Relaxed surfaces of BeTe (P63mc)

Miller indices refer to the conventional cell with roughly a = 4.0 Å, c = 19.6 Å. A slab's termination, or an adsorbate's site, needn't be the most stable one. Unless it was free, the lattice is the bulk crystal's, which may come from another functional.

A (11-20) slab (36 Be and 36 Te atoms), relaxed in r2SCAN:
72
Lattice="6.9216 0 0 0 19.6399 0 0 0 24.2504" pbc="T T F"
Te 6.914 2.422 7.042
Te 2.233 5.755 6.972
Te 4.508 8.992 6.969
Te 0.007 12.242 7.042
Te 4.688 15.575 6.972
Te 2.413 18.812 6.969
Be 2.029 3.489 7.604
Be 4.295 6.724 7.615
Be 4.893 13.309 7.604
Be 2.626 16.544 7.615
Be 0.392 0.172 7.651
Be 6.53 9.992 7.651
Te 3.498 2.414 9.133
Be 5.811 3.217 9.075
Te 5.785 5.672 9.137
Be 1.168 6.502 9.059
Te 1.151 8.952 9.143
Be 3.477 9.769 9.054
Te 3.423 12.234 9.133
Be 1.111 13.037 9.075
Te 1.137 15.492 9.137
Be 5.754 16.322 9.059
Te 5.771 18.772 9.143
Be 3.445 19.589 9.054
Te 0.014 2.42 11.121
Be 2.326 3.242 11.141
Te 2.305 5.691 11.102
Be 4.619 6.5 11.148
Te 4.601 8.951 11.101
Te 6.907 12.24 11.121
Be 4.596 13.062 11.141
Te 4.616 15.511 11.102
Be 2.303 16.32 11.148
Te 2.32 18.771 11.101
Be 6.913 9.772 11.156
Be 0.009 19.592 11.156
Te 3.475 2.42 13.13
Be 5.787 3.242 13.11
Te 5.766 5.691 13.149
Be 1.158 6.5 13.102
Te 1.141 8.951 13.149
Be 3.452 9.772 13.094
Te 3.446 12.24 13.13
Be 1.135 13.062 13.11
Te 1.156 15.511 13.149
Be 5.763 16.32 13.102
Te 5.781 18.771 13.149
Be 3.47 19.592 13.094
Te 0.038 2.414 15.117
Te 2.324 5.672 15.113
Te 4.612 8.952 15.108
Te 6.884 12.234 15.117
Te 4.598 15.492 15.113
Te 2.31 18.772 15.108
Be 2.35 3.217 15.175
Be 4.629 6.502 15.191
Be 0.016 9.769 15.196
Be 4.572 13.037 15.175
Be 2.293 16.322 15.191
Be 6.906 19.589 15.196
Be 3.852 0.172 16.6
Be 5.49 3.489 16.646
Be 0.834 6.724 16.635
Be 3.069 9.992 16.6
Be 1.432 13.309 16.646
Be 6.087 16.544 16.635
Te 3.454 2.422 17.208
Te 3.468 12.242 17.208
Te 5.694 5.755 17.278
Te 1.048 8.992 17.282
Te 1.227 15.575 17.278
Te 5.874 18.812 17.282

A (21-30) slab (48 Be and 48 Te atoms), relaxed in r2SCAN:
96
Lattice="10.5729 0 0 0 19.6399 0 0 0 24.7244" pbc="T T F"
Te 10.558 2.436 7.057
Te 2.212 5.747 7.392
Te 2.411 18.836 7.435
Be 0.319 0.229 7.717
Te 4.451 8.972 7.826
Te 4.643 15.577 7.857
Be 1.885 3.503 7.974
Be 2.533 16.588 8.091
Te 6.768 2.46 8.318
Te 6.808 12.224 8.344
Be 4.109 6.698 8.403
Be 4.718 13.309 8.511
Te 9.009 5.724 8.718
Be 9.03 3.312 8.813
Te 9.056 18.786 8.835
Be 6.316 9.952 8.861
Be 6.933 0.261 8.962
Te 0.686 8.991 9.139
Be 0.666 6.552 9.186
Te 0.748 15.498 9.247
Be 9.194 16.511 9.389
Be 2.936 9.637 9.647
Te 3.008 12.18 9.716
Be 2.999 19.609 9.705
Te 3.046 2.42 9.763
Be 0.907 13.204 9.806
Be 5.34 3.215 10.128
Be 5.256 16.321 10.13
Te 5.31 5.662 10.181
Te 5.266 18.772 10.208
Be 7.619 6.456 10.516
Be 7.509 13.003 10.547
Te 7.574 8.922 10.6
Te 7.513 15.471 10.631
Te 9.818 2.427 11.045
Be 9.892 9.709 10.955
Te 9.777 12.201 11.052
Be 9.833 19.625 11.148
Te 1.499 5.691 11.442
Be 1.509 3.251 11.491
Te 1.52 18.772 11.5
Be 1.522 16.338 11.586
Be 3.766 6.482 11.892
Te 3.772 8.934 11.889
Be 3.771 13.05 11.949
Te 3.785 15.503 11.928
Be 6.045 9.758 12.318
Te 6.042 2.409 12.366
Te 6.041 12.229 12.359
Be 6.039 19.578 12.407
Be 8.312 3.23 12.776
Te 8.298 5.683 12.796
Be 8.318 16.302 12.833
Te 8.311 18.753 12.835
Be 10.561 6.518 13.138
Te 10.563 8.952 13.224
Be 0.002 13.071 13.234
Te 0.011 15.511 13.283
Be 2.25 9.805 13.576
Te 2.306 2.381 13.672
Te 2.266 12.247 13.679
Be 2.191 19.529 13.769
Te 4.571 5.651 14.093
Te 4.51 18.742 14.124
Be 4.574 3.183 14.177
Be 4.464 16.276 14.208
Te 6.817 8.952 14.516
Te 6.773 15.482 14.543
Be 6.827 6.501 14.595
Be 6.743 13.035 14.596
Be 0.603 3.384 14.918
Te 9.076 2.36 15.009
Be 9.084 9.789 15.019
Te 9.037 12.24 14.962
Be 9.147 19.457 15.078
Be 2.89 6.691 15.335
Te 0.763 5.678 15.478
Be 0.844 16.372 15.538
Te 0.824 18.811 15.585
Be 5.15 10.081 15.762
Be 5.768 0.132 15.864
Te 3.027 8.967 15.89
Be 3.053 13.132 15.911
Te 3.075 15.544 16.006
Be 7.365 3.489 16.213
Be 7.974 16.518 16.322
Te 5.275 2.404 16.381
Te 5.316 12.28 16.406
Be 9.551 6.768 16.634
Be 10.198 13.323 16.75
Te 7.441 5.757 16.867
Te 7.632 18.791 16.899
Be 1.191 10.049 17.008
Te 9.672 9.016 17.289
Te 9.871 15.567 17.332
Te 1.525 12.256 17.668

A (11-21) slab (36 Be and 36 Te atoms), relaxed in r2SCAN with the first 28 atoms held:
72
Lattice="6.9216 0 0 3.4608 19.7412 0 0 0 25.9394" pbc="T T F"
Te 6.922 2.042 10.775
Be 2.307 2.861 10.858
Te 2.307 5.294 11.106
Be 4.614 6.107 11.188
Te 4.614 8.543 11.436
Be 6.922 9.361 11.519
Te 6.922 11.812 11.769
Be 4.614 12.631 11.852
Te 4.614 15.064 12.1
Be 9.229 15.877 12.182
Te 9.229 18.312 12.43
Be 6.922 19.13 12.513
Te 3.461 1.84 12.763
Be 5.768 2.659 12.846
Te 5.768 5.092 13.093
Be 1.154 5.905 13.176
Te 8.075 8.341 13.424
Be 3.461 9.158 13.507
Te 3.461 11.61 13.757
Be 8.075 12.429 13.84
Te 8.075 14.862 14.087
Be 5.768 15.675 14.17
Te 5.768 18.11 14.418
Be 3.461 18.928 14.501
Te 6.922 1.638 14.75
Be 2.307 2.457 14.834
Te 2.307 4.89 15.081
Be 4.614 5.703 15.164
Te 2.192 5.717 6.989
Te 4.518 9.033 7.324
Be 4.143 6.696 7.66
Te 6.956 12.234 7.715
Te 4.696 15.547 7.99
Be 6.553 9.918 8.088
Te 9.33 18.768 8.317
Be 4.914 13.219 8.373
Te 3.379 2.215 8.729
Be 9.556 16.448 8.713
Be 1.228 6.265 9.044
Te 5.76 5.534 9.084
Be 7.308 19.689 9.102
Be 5.414 3.209 9.314
Te 8.08 8.729 9.475
Be 3.479 9.549 9.455
Te 3.439 12.009 9.795
Be 8.052 12.809 9.809
Te 8.061 15.251 10.124
Be 5.753 16.074 10.135
Te 5.754 18.497 10.466
Be 3.435 19.342 10.457
Te 4.626 8.141 15.418
Be 6.963 8.93 15.543
Te 6.887 11.406 15.75
Be 4.572 12.177 15.87
Te 4.588 14.655 16.082
Be 9.186 15.432 16.196
Te 9.189 17.865 16.384
Be 6.945 18.78 16.409
Te 3.568 1.462 16.701
Be 7.753 5.776 16.723
Be 5.948 2.363 16.865
Be 3.082 9.023 16.998
Te 5.691 4.737 17.207
Be 8.338 12.307 17.385
Te 7.976 7.976 17.57
Be 6.123 15.532 17.627
Te 3.466 11.217 17.832
Be 3.625 18.725 18.08
Be 2.089 0.511 18.197
Te 8.144 14.53 18.248
Te 5.787 17.806 18.574
Te 6.896 1.178 18.867

A (11-22) slab (36 Be and 36 Te atoms), relaxed in r2SCAN with the first 28 atoms held:
72
Lattice="6.9216 0 0 0 20.0423 0 0 0 27.4745" pbc="T T F"
Te 5.768 4.418 11.698
Te 4.614 14.439 11.698
Be 1.154 5.219 11.861
Be 2.307 15.24 11.861
Te 1.154 7.618 12.349
Te 2.307 17.639 12.349
Be 3.461 8.423 12.513
Be 0 18.444 12.513
Te 0 0.816 13.004
Te 3.461 10.838 13.004
Be 2.307 1.623 13.168
Be 1.154 11.644 13.168
Te 2.307 4.02 13.656
Te 1.154 14.041 13.656
Be 4.614 4.82 13.819
Be 5.768 14.842 13.819
Te 4.614 7.219 14.307
Te 5.768 17.241 14.307
Be 0 8.025 14.471
Be 3.461 18.046 14.471
Te 3.461 0.418 14.962
Te 0 10.439 14.962
Be 5.768 1.225 15.126
Be 4.614 11.246 15.126
Te 5.768 3.621 15.614
Te 4.614 13.643 15.614
Be 1.154 4.422 15.777
Be 2.307 14.443 15.777
Te 6.701 11.845 7.251
Te 4.677 15.44 7.652
Be 4.841 13.105 7.899
Te 2.377 18.543 8.307
Be 2.601 16.187 8.476
Te 6.879 1.658 9.011
Te 3.425 11.581 9.022
Be 1.109 12.425 9.125
Be 0.353 19.374 9.156
Te 2.198 4.918 9.64
Te 1.12 14.828 9.746
Be 2 2.572 9.772
Be 5.739 15.661 9.846
Te 4.497 8.053 10.284
Be 4.269 5.725 10.429
Te 5.746 18.051 10.413
Be 3.419 18.854 10.497
Be 6.561 8.882 11.019
Te 3.478 1.218 11.055
Te 6.895 11.244 11.063
Be 4.525 12.052 11.124
Be 5.788 2.022 11.162
Te 2.278 16.848 16.25
Te 1.225 6.826 16.299
Be 3.521 7.73 16.423
Be 6.856 17.622 16.492
Be 1.496 11.168 16.666
Te 6.88 0.035 16.971
Te 3.56 10.086 17.039
Be 2.318 0.74 17.128
Be 6.106 14.34 17.312
Te 2.122 3.149 17.596
Te 1.261 13.285 17.706
Be 5.458 4.358 17.852
Be 3.818 17.51 17.927
Be 0.197 6.141 18.354
Te 4.731 6.592 18.376
Te 5.86 16.44 18.396
Be 5.286 0.779 18.607
Te 3.345 19.578 18.996
Be 3.379 4.648 19.1
Be 0.474 3.898 19.177
Te 5.328 2.881 19.805
Te 1.519 5.642 20.343

A (11-22) slab (36 Be and 36 Te atoms), relaxed in r2SCAN with the first 28 atoms held:
72
Lattice="6.9216 0 0 0 20.0423 0 0 0 27.4745" pbc="T T F"
Te 5.768 4.418 11.698
Te 4.614 14.439 11.698
Be 1.154 5.219 11.861
Be 2.307 15.24 11.861
Te 1.154 7.618 12.349
Te 2.307 17.639 12.349
Be 3.461 8.423 12.513
Be 0 18.444 12.513
Te 0 0.816 13.004
Te 3.461 10.838 13.004
Be 2.307 1.623 13.168
Be 1.154 11.644 13.168
Te 2.307 4.02 13.656
Te 1.154 14.041 13.656
Be 4.614 4.82 13.819
Be 5.768 14.842 13.819
Te 4.614 7.219 14.307
Te 5.768 17.241 14.307
Be 0 8.025 14.471
Be 3.461 18.046 14.471
Te 3.461 0.418 14.962
Te 0 10.439 14.962
Be 5.768 1.225 15.126
Be 4.614 11.246 15.126
Te 5.768 3.621 15.614
Te 4.614 13.643 15.614
Be 1.154 4.422 15.777
Be 2.307 14.443 15.777
Te 6.797 12.009 7.165
Te 4.672 15.429 7.657
Be 4.862 13.082 7.906
Te 2.381 18.545 8.306
Be 2.602 16.188 8.479
Te 6.88 1.657 9.012
Te 3.431 11.576 9.032
Be 1.163 12.439 9.12
Be 0.355 19.372 9.155
Te 2.199 4.917 9.641
Be 2.001 2.571 9.772
Te 1.122 14.838 9.752
Be 5.737 15.657 9.845
Te 4.498 8.052 10.287
Be 4.27 5.725 10.429
Te 5.747 18.05 10.412
Be 3.42 18.854 10.497
Be 6.561 8.888 11.021
Te 3.479 1.217 11.056
Te 6.896 11.247 11.052
Be 4.539 12.048 11.127
Be 5.789 2.022 11.162
Te 2.278 16.848 16.25
Te 1.225 6.826 16.298
Be 3.52 7.733 16.42
Be 6.856 17.623 16.491
Be 1.496 11.167 16.666
Te 6.88 0.036 16.971
Te 3.56 10.086 17.041
Be 2.319 0.74 17.128
Be 6.106 14.34 17.311
Te 2.121 3.151 17.599
Te 1.262 13.285 17.706
Be 5.443 4.349 17.85
Be 3.818 17.51 17.926
Be 0.2 6.156 18.357
Te 4.73 6.588 18.372
Te 5.861 16.441 18.395
Be 5.288 0.779 18.607
Te 3.347 19.578 18.995
Be 3.372 4.655 19.103
Be 0.475 3.897 19.184
Te 5.328 2.881 19.807
Te 1.515 5.652 20.342
